Relaxed structures from a DFT study of cyclo[C(CH2CH3)CH2CH2CHCHCH] adsorbed on Ru(10-15)

They can include metastable forms and reference structures, such as a clean host or a free molecule. Learned potentials proposed many of the starting structures, and made any amorphous part.

A slab (C8H12Ru80), relaxed in rev-vdW-DF2 with the first 40 atoms held:
100
Lattice="12.5651 0 0 -1.1695 10.7792 0 0 0 25" pbc="T T F"
Ru 6.883 0.747 6
Ru 6.591 3.442 6
Ru 6.299 6.136 6
Ru 6.006 8.831 6
Ru 0.308 0.034 6.134
Ru 0.016 2.728 6.134
Ru -0.276 5.423 6.134
Ru -0.569 8.118 6.134
Ru 4.544 1.856 6.803
Ru 4.252 4.551 6.803
Ru 3.96 7.246 6.803
Ru 3.667 9.941 6.803
Ru 10.535 1.143 6.937
Ru 10.242 3.838 6.937
Ru 9.95 6.533 6.937
Ru 9.657 9.227 6.937
Ru 2.498 0.271 7.607
Ru 2.205 2.966 7.607
Ru 1.913 5.661 7.607
Ru 1.621 8.355 7.607
Ru 8.196 2.252 7.741
Ru 7.903 4.947 7.741
Ru 7.611 7.642 7.741
Ru 7.318 10.337 7.741
Ru 0.159 1.381 8.411
Ru -0.134 4.075 8.411
Ru -0.426 6.77 8.411
Ru -0.718 9.465 8.411
Ru 6.149 0.667 8.544
Ru 5.857 3.362 8.544
Ru 5.564 6.057 8.544
Ru 5.272 8.752 8.544
Ru 10.385 2.49 9.214
Ru 10.092 5.185 9.214
Ru 9.8 7.88 9.214
Ru 9.508 10.574 9.214
Ru 3.81 1.777 9.348
Ru 3.518 4.471 9.348
Ru 3.225 7.166 9.348
Ru 2.933 9.861 9.348
Ru 8.345 0.91 10.007
Ru 8.059 3.601 10.01
Ru 7.76 6.29 10.003
Ru 7.467 8.99 10.005
Ru 1.769 0.19 10.127
Ru 1.476 2.884 10.115
Ru 1.187 5.583 10.116
Ru 0.889 8.275 10.12
Ru 6.006 2.016 10.793
Ru 5.712 4.71 10.795
Ru 5.418 7.406 10.794
Ru 5.126 10.099 10.794
Ru 11.971 1.296 10.941
Ru 11.384 6.69 10.94
Ru 11.101 9.381 10.92
Ru 11.676 3.995 10.953
Ru 3.929 0.426 11.649
Ru 3.635 3.122 11.646
Ru 3.346 5.813 11.645
Ru 9.631 2.403 11.742
Ru 9.335 5.111 11.74
Ru 9.034 7.795 11.709
Ru 3.05 8.511 11.65
Ru 8.749 10.488 11.713
Ru 1.592 1.555 12.323
Ru 1.295 4.228 12.316
Ru 1.015 6.906 12.309
Ru 0.718 9.634 12.324
Ru 7.549 0.821 12.472
Ru 7.259 3.515 12.472
Ru 6.964 6.208 12.472
Ru 6.67 8.905 12.469
Ru 11.903 2.66 13.092
Ru 11.616 5.335 13.101
Ru 11.285 8.051 13.12
Ru 10.985 10.737 13.124
Ru 5.321 1.941 13.229
Ru 5.033 4.635 13.232
Ru 4.738 7.33 13.23
Ru 4.45 10.027 13.232
H 1.076 9.222 14.541
H 9.145 10.086 15.049
C 10.569 8.435 15.144
C 10.21 9.839 15.064
H 11.561 5.878 15.22
C -0.628 8.025 15.223
C 12.359 0.068 15.299
H 9.767 7.709 15.321
H 0.708 6.351 15.453
C 0.456 9.074 15.466
H 11.981 1.051 15.61
C -0.324 6.627 15.722
H 1.874 0.426 15.78
C -0.068 10.436 15.938
H 1.188 8.684 16.198
H -0.244 10.382 17.032
C -0.538 6.461 17.233
H 10.98 6.658 17.506
H -0.281 5.442 17.556
H 0.098 7.165 17.791

A slab (C8H12Ru80), relaxed in rev-vdW-DF2 with the first 40 atoms held:
100
Lattice="12.5651 0 0 -1.1695 10.7792 0 0 0 25" pbc="T T F"
Ru 6.883 0.747 6
Ru 6.591 3.442 6
Ru 6.299 6.136 6
Ru 6.006 8.831 6
Ru 0.308 0.034 6.134
Ru 0.016 2.728 6.134
Ru -0.276 5.423 6.134
Ru -0.569 8.118 6.134
Ru 4.544 1.856 6.803
Ru 4.252 4.551 6.803
Ru 3.96 7.246 6.803
Ru 3.667 9.941 6.803
Ru 10.535 1.143 6.937
Ru 10.242 3.838 6.937
Ru 9.95 6.533 6.937
Ru 9.657 9.227 6.937
Ru 2.498 0.271 7.607
Ru 2.205 2.966 7.607
Ru 1.913 5.661 7.607
Ru 1.621 8.355 7.607
Ru 8.196 2.252 7.741
Ru 7.903 4.947 7.741
Ru 7.611 7.642 7.741
Ru 7.318 10.337 7.741
Ru 0.159 1.381 8.411
Ru -0.134 4.075 8.411
Ru -0.426 6.77 8.411
Ru -0.718 9.465 8.411
Ru 6.149 0.667 8.544
Ru 5.857 3.362 8.544
Ru 5.564 6.057 8.544
Ru 5.272 8.752 8.544
Ru 10.385 2.49 9.214
Ru 10.092 5.185 9.214
Ru 9.8 7.88 9.214
Ru 9.508 10.574 9.214
Ru 3.81 1.777 9.348
Ru 3.518 4.471 9.348
Ru 3.225 7.166 9.348
Ru 2.933 9.861 9.348
Ru 8.344 0.906 10.003
Ru 8.052 3.605 10.006
Ru 7.767 6.295 10.01
Ru 7.467 8.986 10.004
Ru 1.769 0.191 10.13
Ru 1.475 2.888 10.119
Ru 1.186 5.579 10.12
Ru 0.892 8.279 10.114
Ru 6.003 2.015 10.795
Ru 5.713 4.71 10.794
Ru 5.42 7.405 10.794
Ru 5.127 10.1 10.793
Ru 11.974 1.309 10.921
Ru 11.673 3.992 10.944
Ru 11.097 9.384 10.933
Ru 11.385 6.689 10.951
Ru 3.932 0.425 11.65
Ru 3.636 3.12 11.649
Ru 3.344 5.817 11.645
Ru 3.054 8.508 11.645
Ru 9.623 2.405 11.714
Ru 9.338 5.099 11.74
Ru 9.041 7.806 11.735
Ru 8.743 10.492 11.709
Ru 1.595 1.52 12.325
Ru 1.295 4.256 12.318
Ru 1.001 6.919 12.317
Ru 0.726 9.604 12.317
Ru 7.549 0.819 12.469
Ru 7.257 3.516 12.473
Ru 6.966 6.212 12.472
Ru 6.673 8.903 12.472
Ru 11.89 2.635 13.137
Ru 11.613 5.361 13.093
Ru 11.325 8.035 13.107
Ru 10.976 10.726 13.107
Ru 5.329 1.943 13.233
Ru 5.028 4.636 13.229
Ru 4.741 7.33 13.232
Ru 4.447 10.026 13.23
H 1.953 1.752 14.409
H 10.277 0.076 15.115
C 11.277 0.521 15.091
H -0.698 8.395 15.076
C 11.373 1.966 15.181
C 0.08 2.609 15.208
H 10.064 8.697 15.198
C 11.266 10.48 15.266
C 1.35 1.792 15.365
H 10.464 2.527 15.42
H 0.118 3.634 15.589
C 11.053 9.014 15.582
H 0.831 10.519 15.645
C 1.108 0.357 15.848
H 2.044 2.31 16.05
H 0.986 0.385 16.949
C 11.141 8.628 17.067
H 10.918 7.56 17.196
H -0.423 8.819 17.477
H 10.41 9.206 17.652

A slab (C8H12Ru80), relaxed in rev-vdW-DF2 with the first 40 atoms held:
100
Lattice="12.5651 0 0 -1.1695 10.7792 0 0 0 25" pbc="T T F"
Ru 6.883 0.747 6
Ru 6.591 3.442 6
Ru 6.299 6.136 6
Ru 6.006 8.831 6
Ru 0.308 0.034 6.134
Ru 0.016 2.728 6.134
Ru -0.276 5.423 6.134
Ru -0.569 8.118 6.134
Ru 4.544 1.856 6.803
Ru 4.252 4.551 6.803
Ru 3.96 7.246 6.803
Ru 3.667 9.941 6.803
Ru 10.535 1.143 6.937
Ru 10.242 3.838 6.937
Ru 9.95 6.533 6.937
Ru 9.657 9.227 6.937
Ru 2.498 0.271 7.607
Ru 2.205 2.966 7.607
Ru 1.913 5.661 7.607
Ru 1.621 8.355 7.607
Ru 8.196 2.252 7.741
Ru 7.903 4.947 7.741
Ru 7.611 7.642 7.741
Ru 7.318 10.337 7.741
Ru 0.159 1.381 8.411
Ru -0.134 4.075 8.411
Ru -0.426 6.77 8.411
Ru -0.718 9.465 8.411
Ru 6.149 0.667 8.544
Ru 5.857 3.362 8.544
Ru 5.564 6.057 8.544
Ru 5.272 8.752 8.544
Ru 10.385 2.49 9.214
Ru 10.092 5.185 9.214
Ru 9.8 7.88 9.214
Ru 9.508 10.574 9.214
Ru 3.81 1.777 9.348
Ru 3.518 4.471 9.348
Ru 3.225 7.166 9.348
Ru 2.933 9.861 9.348
Ru 8.345 0.907 10.001
Ru 8.056 3.603 10.008
Ru 7.763 6.293 10.008
Ru 7.469 8.988 10.005
Ru 1.768 0.189 10.116
Ru 1.475 2.89 10.115
Ru 1.181 5.58 10.122
Ru 0.891 8.278 10.12
Ru 6.006 2.015 10.794
Ru 5.712 4.71 10.793
Ru 5.419 7.405 10.793
Ru 5.126 10.099 10.793
Ru 11.979 1.301 10.948
Ru 11.677 3.99 10.946
Ru 11.385 6.688 10.949
Ru 11.099 9.389 10.943
Ru 3.934 0.423 11.643
Ru 3.639 3.125 11.644
Ru 3.337 5.816 11.647
Ru 3.049 8.508 11.647
Ru 9.629 2.406 11.722
Ru 9.338 5.1 11.736
Ru 9.037 7.799 11.729
Ru 8.748 10.491 11.705
Ru 1.631 1.549 12.303
Ru 1.297 4.235 12.324
Ru 0.988 6.922 12.327
Ru 0.723 9.618 12.319
Ru 7.547 0.821 12.469
Ru 7.258 3.514 12.472
Ru 6.964 6.211 12.472
Ru 6.669 8.9 12.469
Ru 11.587 5.345 13.094
Ru 11.282 8.043 13.102
Ru 11.046 10.735 13.132
Ru 5.325 1.943 13.229
Ru 11.927 2.651 13.152
Ru 5.029 4.636 13.231
Ru 4.736 7.329 13.231
Ru 4.449 10.025 13.23
H 9.54 0.152 14.477
H 9.532 8.447 15.113
H 11.357 8.504 15.111
C 0.149 0.43 15.229
C 0.105 1.885 15.195
C 10.347 10.438 15.188
H 9.283 2.31 15.316
C 11.427 2.575 15.262
C 10.16 0.323 15.381
H 1.043 2.419 15.369
C 10.409 8.968 15.54
H -0.068 10.733 15.483
H 11.47 3.62 15.6
C 10.19 1.826 15.714
H 8.454 10.571 16.189
H 10.145 1.945 16.815
C 10.495 8.682 17.048
H 10.518 7.599 17.236
H 11.399 9.132 17.481
H 9.619 9.099 17.567

A slab (C8H12Ru80), relaxed in rev-vdW-DF2 with the first 40 atoms held:
100
Lattice="12.5651 0 0 -1.1695 10.7792 0 0 0 25" pbc="T T F"
Ru 6.883 0.747 6
Ru 6.591 3.442 6
Ru 6.299 6.136 6
Ru 6.006 8.831 6
Ru 0.308 0.034 6.134
Ru 0.016 2.728 6.134
Ru -0.276 5.423 6.134
Ru -0.569 8.118 6.134
Ru 4.544 1.856 6.803
Ru 4.252 4.551 6.803
Ru 3.96 7.246 6.803
Ru 3.667 9.941 6.803
Ru 10.535 1.143 6.937
Ru 10.242 3.838 6.937
Ru 9.95 6.533 6.937
Ru 9.657 9.227 6.937
Ru 2.498 0.271 7.607
Ru 2.205 2.966 7.607
Ru 1.913 5.661 7.607
Ru 1.621 8.355 7.607
Ru 8.196 2.252 7.741
Ru 7.903 4.947 7.741
Ru 7.611 7.642 7.741
Ru 7.318 10.337 7.741
Ru 0.159 1.381 8.411
Ru -0.134 4.075 8.411
Ru -0.426 6.77 8.411
Ru -0.718 9.465 8.411
Ru 6.149 0.667 8.544
Ru 5.857 3.362 8.544
Ru 5.564 6.057 8.544
Ru 5.272 8.752 8.544
Ru 10.385 2.49 9.214
Ru 10.092 5.185 9.214
Ru 9.8 7.88 9.214
Ru 9.508 10.574 9.214
Ru 3.81 1.777 9.348
Ru 3.518 4.471 9.348
Ru 3.225 7.166 9.348
Ru 2.933 9.861 9.348
Ru 8.348 0.903 10.007
Ru 8.052 3.6 10
Ru 7.762 6.297 10.006
Ru 7.47 8.993 10.009
Ru 1.767 0.191 10.123
Ru 1.476 2.883 10.116
Ru 1.182 5.583 10.117
Ru 0.891 8.273 10.119
Ru 6.004 2.014 10.793
Ru 5.713 4.71 10.794
Ru 5.417 7.405 10.793
Ru 5.127 10.101 10.794
Ru 11.393 6.686 10.94
Ru 11.093 9.384 10.948
Ru 11.968 1.305 10.95
Ru 11.687 3.989 10.95
Ru 3.923 0.425 11.647
Ru 3.64 3.117 11.642
Ru 3.347 5.819 11.645
Ru 3.047 8.511 11.647
Ru 9.63 2.409 11.713
Ru 9.33 5.104 11.711
Ru 9.038 7.796 11.726
Ru 8.751 10.496 11.737
Ru 1.586 1.534 12.327
Ru 1.339 4.228 12.305
Ru 1.018 6.931 12.316
Ru 0.697 9.614 12.327
Ru 7.546 0.817 12.47
Ru 7.253 3.516 12.468
Ru 6.965 6.211 12.471
Ru 6.671 8.903 12.472
Ru 11.609 5.355 13.127
Ru 11.29 8.037 13.104
Ru 11.002 10.738 13.094
Ru 5.324 1.941 13.23
Ru 11.937 2.665 13.159
Ru 5.032 4.638 13.229
Ru 4.739 7.333 13.232
Ru 4.441 10.026 13.23
H 9.27 2.945 14.46
H 9.836 7.416 15.073
H 11.666 7.607 15.054
C 11.266 2.665 15.242
C -0.331 4.982 15.207
H 8.822 5.106 15.167
C 10.929 5.564 15.194
C -0.178 3.533 15.251
C 9.851 3.2 15.369
H 0.551 5.591 15.431
H 0.81 3.138 15.501
C 10.785 7.039 15.504
H 11.428 1.645 15.609
C 9.746 4.715 15.627
H 9.344 2.657 16.185
H 9.638 4.872 16.718
C 10.835 7.413 16.995
H 10.779 8.504 17.118
H 9.989 6.968 17.536
H 11.769 7.059 17.457

A slab (C8H12Ru80), relaxed in rev-vdW-DF2 with the first 40 atoms held:
100
Lattice="12.5651 0 0 -1.1695 10.7792 0 0 0 25" pbc="T T F"
Ru 6.883 0.747 6
Ru 6.591 3.442 6
Ru 6.299 6.136 6
Ru 6.006 8.831 6
Ru 0.308 0.034 6.134
Ru 0.016 2.728 6.134
Ru -0.276 5.423 6.134
Ru -0.569 8.118 6.134
Ru 4.544 1.856 6.803
Ru 4.252 4.551 6.803
Ru 3.96 7.246 6.803
Ru 3.667 9.941 6.803
Ru 10.535 1.143 6.937
Ru 10.242 3.838 6.937
Ru 9.95 6.533 6.937
Ru 9.657 9.227 6.937
Ru 2.498 0.271 7.607
Ru 2.205 2.966 7.607
Ru 1.913 5.661 7.607
Ru 1.621 8.355 7.607
Ru 8.196 2.252 7.741
Ru 7.903 4.947 7.741
Ru 7.611 7.642 7.741
Ru 7.318 10.337 7.741
Ru 0.159 1.381 8.411
Ru -0.134 4.075 8.411
Ru -0.426 6.77 8.411
Ru -0.718 9.465 8.411
Ru 6.149 0.667 8.544
Ru 5.857 3.362 8.544
Ru 5.564 6.057 8.544
Ru 5.272 8.752 8.544
Ru 10.385 2.49 9.214
Ru 10.092 5.185 9.214
Ru 9.8 7.88 9.214
Ru 9.508 10.574 9.214
Ru 3.81 1.777 9.348
Ru 3.518 4.471 9.348
Ru 3.225 7.166 9.348
Ru 2.933 9.861 9.348
Ru 8.345 0.909 10.004
Ru 8.058 3.602 10.009
Ru 7.76 6.291 10.004
Ru 7.468 8.991 10.005
Ru 1.767 0.193 10.121
Ru 1.48 2.882 10.119
Ru 1.185 5.583 10.114
Ru 0.893 8.276 10.125
Ru 6.004 2.015 10.793
Ru 5.713 4.711 10.794
Ru 5.42 7.405 10.793
Ru 5.126 10.1 10.795
Ru 11.97 1.295 10.949
Ru 11.681 3.993 10.942
Ru 11.385 6.689 10.936
Ru 11.098 9.393 10.922
Ru 3.927 0.425 11.65
Ru 3.638 3.122 11.646
Ru 3.345 5.814 11.644
Ru 3.055 8.509 11.649
Ru 9.627 2.402 11.737
Ru 9.335 5.108 11.739
Ru 9.037 7.802 11.715
Ru 8.747 10.489 11.714
Ru 1.592 1.555 12.319
Ru 1.296 4.229 12.317
Ru 1.014 6.901 12.317
Ru 0.717 9.607 12.324
Ru 7.55 0.823 12.471
Ru 7.259 3.515 12.472
Ru 6.966 6.209 12.472
Ru 6.672 8.904 12.469
Ru 11.886 2.674 13.091
Ru 11.616 5.346 13.082
Ru 11.27 8.024 13.111
Ru 11.023 10.716 13.148
Ru 5.322 1.94 13.228
Ru 5.033 4.636 13.232
Ru 4.739 7.331 13.23
Ru 4.452 10.028 13.232
H 1.057 9.867 14.397
H 11.266 2.196 14.964
H 9.415 8.199 15.113
C 10.417 8.638 15.089
C 10.516 10.083 15.199
C 11.575 7.823 15.261
C -0.784 10.742 15.26
H 1.354 1.87 15.425
C 0.482 9.893 15.371
H 9.597 10.629 15.436
H 11.4 6.78 15.561
H 1.142 7.847 15.64
C 0.25 8.458 15.849
C 0.522 1.33 15.91
C 11.842 2.208 15.936
H 1.202 10.4 16.039
H 12.081 3.248 16.19
H 11.087 1.843 16.651
H 0.846 1.165 16.959
H 0.126 8.476 16.951
